Relaxed surfaces of CrV3Ga2N2 (P3m1)

Miller indices refer to the conventional cell with roughly a = 2.9 Å, c = 12.9 Å. A slab's termination, or an adsorbate's site, needn't be the most stable one. Unless it was free, the lattice is the bulk crystal's, which may come from another functional.

A (10-10) slab (6 Cr, 12 Ga, 12 N and 18 V atoms, net moment 2.1 μB), relaxed in r2SCAN with the first 22 atoms held:
48
Lattice="2.9032 0 0 0 13.0506 0 0 0 30.1129" pbc="T T F"
V 1.452 1.14 12.12
V 1.452 5.368 12.188
Ga 1.452 9.717 12.205
Ga 0 3.248 12.983
V 0 7.607 13.04
Cr 0 11.822 13.052
N 1.452 6.469 13.838
N 1.452 12.948 13.817
V 0 1.122 14.582
V 0 5.351 14.651
Ga 0 9.699 14.668
Ga 1.452 3.231 15.445
V 1.452 7.589 15.502
Cr 1.452 11.804 15.514
N 0 6.451 16.3
N 0 12.931 16.28
V 1.452 1.104 17.045
V 1.452 5.333 17.113
Ga 1.452 9.681 17.13
Ga 0 3.213 17.908
V 0 7.571 17.965
Cr 0 11.787 17.977
Ga 1.452 9.768 7.371
V 0 7.68 8.248
Cr 0 11.924 8.156
N 1.452 6.454 8.783
N 1.452 13.048 8.895
V 0 5.474 9.692
V 0 1.065 9.755
Ga 0 9.758 9.784
Ga 1.452 3.273 10.341
V 1.452 7.602 10.56
Cr 1.452 11.823 10.601
N 0 12.961 11.338
N 0 6.465 11.358
N 1.452 6.458 18.781
N 1.452 12.89 18.759
V 0 1.067 19.461
V 0 5.323 19.582
Ga 0 9.643 19.772
Ga 1.452 3.178 20.316
V 1.452 7.475 20.448
Cr 1.452 11.824 20.421
N 0 6.477 21.347
N 0 12.868 21.25
V 1.452 1.043 21.791
V 1.452 5.25 21.89
Ga 0 3.129 22.717

A (10-11) slab (10 Cr, 20 Ga, 20 N and 30 V atoms), relaxed in r2SCAN with the first 30 atoms held:
80
Lattice="5.7172 0 0 1.5557 13.2788 0 0 0 27.7351" pbc="T T F"
Cr 4.31 12.894 11.877
Cr 7.169 12.894 11.877
N 1.343 5.024 12.047
N 4.202 5.024 12.047
V 2.755 10.431 12.196
V 5.613 10.431 12.196
V 2.77 3.756 12.665
V 5.629 3.756 12.665
Ga 1.301 1.537 13.081
Ga 4.159 1.537 13.081
N 1.367 11.48 13.275
N 4.225 11.48 13.275
Ga 2.748 8.042 13.457
Ga 5.607 8.042 13.457
V 1.313 5.809 13.892
V 4.172 5.809 13.892
Cr 2.836 12.432 14.335
Cr 5.694 12.432 14.335
N 2.727 4.562 14.505
N 5.586 4.562 14.505
V 1.281 9.969 14.654
V 4.139 9.969 14.654
V 1.296 3.294 15.123
V 4.154 3.294 15.123
Ga 2.685 1.075 15.539
Ga 5.544 1.075 15.539
N 2.751 11.018 15.733
N 5.61 11.018 15.733
Ga 1.274 7.58 15.915
Ga 4.132 7.58 15.915
V 3.009 11.367 7.629
V 5.868 11.367 7.629
N 1.522 12.466 8.332
N 4.38 12.466 8.332
Ga 2.808 8.892 8.547
Ga 5.667 8.892 8.547
V 1.373 6.726 9.182
V 4.232 6.726 9.182
Cr 1.403 0.076 9.437
Cr 4.261 0.076 9.437
N 2.798 5.465 9.486
N 5.656 5.465 9.486
V 1.367 10.883 9.768
V 4.225 10.883 9.768
V 1.372 4.308 10.23
V 4.231 4.308 10.23
Ga 2.792 2.07 10.459
Ga 5.65 2.07 10.459
N 2.847 11.937 10.83
N 5.705 11.937 10.83
Ga 1.358 8.532 11.02
Ga 4.217 8.532 11.02
V 2.767 6.277 11.448
V 5.625 6.277 11.448
V 2.686 5.363 16.315
V 5.544 5.363 16.315
Cr 4.204 11.975 16.76
Cr 7.063 11.975 16.76
N 1.259 4.125 16.957
N 4.117 4.125 16.957
V 2.774 9.622 17.19
V 5.633 9.622 17.19
V 2.702 2.853 17.544
V 5.561 2.853 17.544
Ga 1.21 0.601 17.948
Ga 4.069 0.601 17.948
N 1.263 10.506 18.2
N 4.121 10.506 18.2
Ga 2.622 7.129 18.397
Ga 5.48 7.129 18.397
V 1.216 4.845 18.765
V 4.075 4.845 18.765
Cr 2.672 11.492 19.211
Cr 5.531 11.492 19.211
N 2.625 3.694 19.489
N 5.484 3.694 19.489
V 1.174 2.385 19.823
V 4.032 2.385 19.823
Ga 2.56 0.155 20.379
Ga 5.418 0.155 20.379

A (01-11) slab (10 Cr, 20 Ga, 20 N and 30 V atoms), relaxed in r2SCAN with the first 30 atoms held:
80
Lattice="5.7172 0 0 -1.3928 13.2969 0 0 0 27.6596" pbc="T T F"
V -0.089 6.901 11.809
V 2.77 6.901 11.809
N 1.285 1.485 11.975
N 4.144 1.485 11.975
V 1.313 9.262 12.189
V 4.172 9.262 12.189
Cr -0.104 2.762 12.607
Cr 2.754 2.762 12.607
Ga 1.301 4.993 13.016
Ga 4.159 4.993 13.016
N -0.131 8.33 13.221
N 2.727 8.33 13.221
Ga 1.274 11.656 13.415
Ga 4.132 11.656 13.415
V 1.199 0.591 13.814
V 4.058 0.591 13.814
V 1.296 7.38 14.263
V 4.154 7.38 14.263
N -0.189 1.965 14.429
N 2.669 1.965 14.429
V -0.161 9.742 14.644
V 2.698 9.742 14.644
Cr 1.28 3.241 15.062
Cr 4.139 3.241 15.062
Ga -0.173 5.472 15.47
Ga 2.685 5.472 15.47
N 1.253 8.81 15.675
N 4.112 8.81 15.675
Ga -0.2 12.135 15.87
Ga 2.658 12.135 15.87
V 1.488 8.409 7.543
V 4.347 8.409 7.543
N 0.006 7.315 8.265
N 2.865 7.315 8.265
Ga 1.375 10.878 8.544
Ga 4.233 10.878 8.544
V -0.021 13.045 9.185
V 2.837 13.045 9.185
V 1.425 6.48 9.373
V 4.283 6.48 9.373
N -0.075 1.011 9.469
N 2.783 1.011 9.469
V -0.137 8.868 9.727
V 2.722 8.868 9.727
Cr 1.371 2.26 10.144
Cr 4.229 2.26 10.144
Ga -0.064 4.49 10.383
Ga 2.795 4.49 10.383
N 1.331 7.864 10.766
N 4.189 7.864 10.766
Ga -0.097 11.2 11.007
Ga 2.762 11.2 11.007
V 2.683 0.149 11.43
V 5.541 0.149 11.43
V 2.568 1.07 16.203
V 5.427 1.07 16.203
V -0.162 7.857 16.68
V 2.697 7.857 16.68
N 1.204 2.39 16.892
N 4.063 2.39 16.892
V 1.243 10.168 17.18
V 4.101 10.168 17.18
Cr -0.22 3.689 17.485
Cr 2.639 3.689 17.485
Ga 1.208 5.888 17.88
Ga 4.066 5.888 17.88
N -0.216 9.271 18.227
N 2.643 9.271 18.227
Ga 1.156 12.674 18.338
Ga 4.015 12.674 18.338
V 1.164 1.666 18.665
V 4.022 1.666 18.665
V 1.198 8.198 18.996
V 4.056 8.198 18.996
N -0.284 2.748 19.391
N 2.575 2.748 19.391
Cr 1.122 4.078 19.937
Cr 3.981 4.078 19.937
Ga -0.29 6.316 20.31
Ga 2.569 6.316 20.31

A (10-12) slab (6 Cr, 12 Ga, 12 N and 18 V atoms, net moment 2.5 μB), relaxed in r2SCAN with the first 22 atoms held:
48
Lattice="2.9032 0 0 0 13.9824 0 0 0 28.753" pbc="T T F"
Ga 1.452 8.832 11.528
V 0 6.563 11.566
N 1.452 5.217 11.912
N 0 12.173 11.877
Ga 1.452 1.62 12.276
V 0 3.884 12.279
V 1.452 13.049 13.024
Cr 0 10.504 13.062
Ga 0 7.948 13.827
V 1.452 5.679 13.865
N 0 4.333 14.211
N 1.452 11.289 14.175
Ga 0 0.736 14.574
V 1.452 3 14.578
V 0 12.165 15.322
Cr 1.452 9.62 15.361
Ga 1.452 7.064 16.125
V 0 4.795 16.163
N 1.452 3.449 16.509
N 0 10.404 16.474
V 0 2.116 16.876
Ga 1.452 13.834 16.873
N 0 0.118 7.533
V 1.452 0.634 8.46
Cr 0 12.294 8.531
Ga 0 9.621 9.186
V 1.452 7.394 9.378
N 0 6.073 9.489
N 1.452 13.094 9.655
Ga 0 2.54 9.84
V 1.452 4.838 10.013
Cr 1.452 11.363 10.768
V 0 13.938 10.837
V 1.452 11.298 17.589
Cr 0 8.735 17.702
V 1.452 3.923 18.422
Ga 0 6.132 18.467
N 0 2.603 18.825
N 1.452 9.529 18.817
Ga 0 12.993 19.122
V 1.452 1.263 19.192
V 0 10.503 19.796
Cr 1.452 7.785 19.917
V 0 2.984 20.72
Ga 1.452 5.273 20.852
N 1.452 1.754 21.248
V 0 0.416 21.324
Ga 1.452 12.126 21.378
